Relaxed surfaces of CZr2I2 (P-3m1)

Miller indices refer to the conventional cell with roughly a = 3.6 Å, c = 10.2 Å. A slab's termination, or an adsorbate's site, needn't be the most stable one. Unless it was free, the lattice is the bulk crystal's, which may come from another functional.

A (0001) slab (2 C, 4 I and 4 Zr atoms), relaxed in r2SCAN+D4:
10
Lattice="3.6288 0 0 -1.8144 3.1426 0 0 0 31.7212" pbc="T T F"
I 0 2.095 7.505
Zr 1.814 1.048 9.623
C 0 0 10.767
Zr 0 2.095 11.914
I 1.814 1.048 14.032
I 0 2.095 17.689
Zr 1.814 1.048 19.807
C 0 0 20.954
Zr 0 2.095 22.098
I 1.814 1.048 24.216
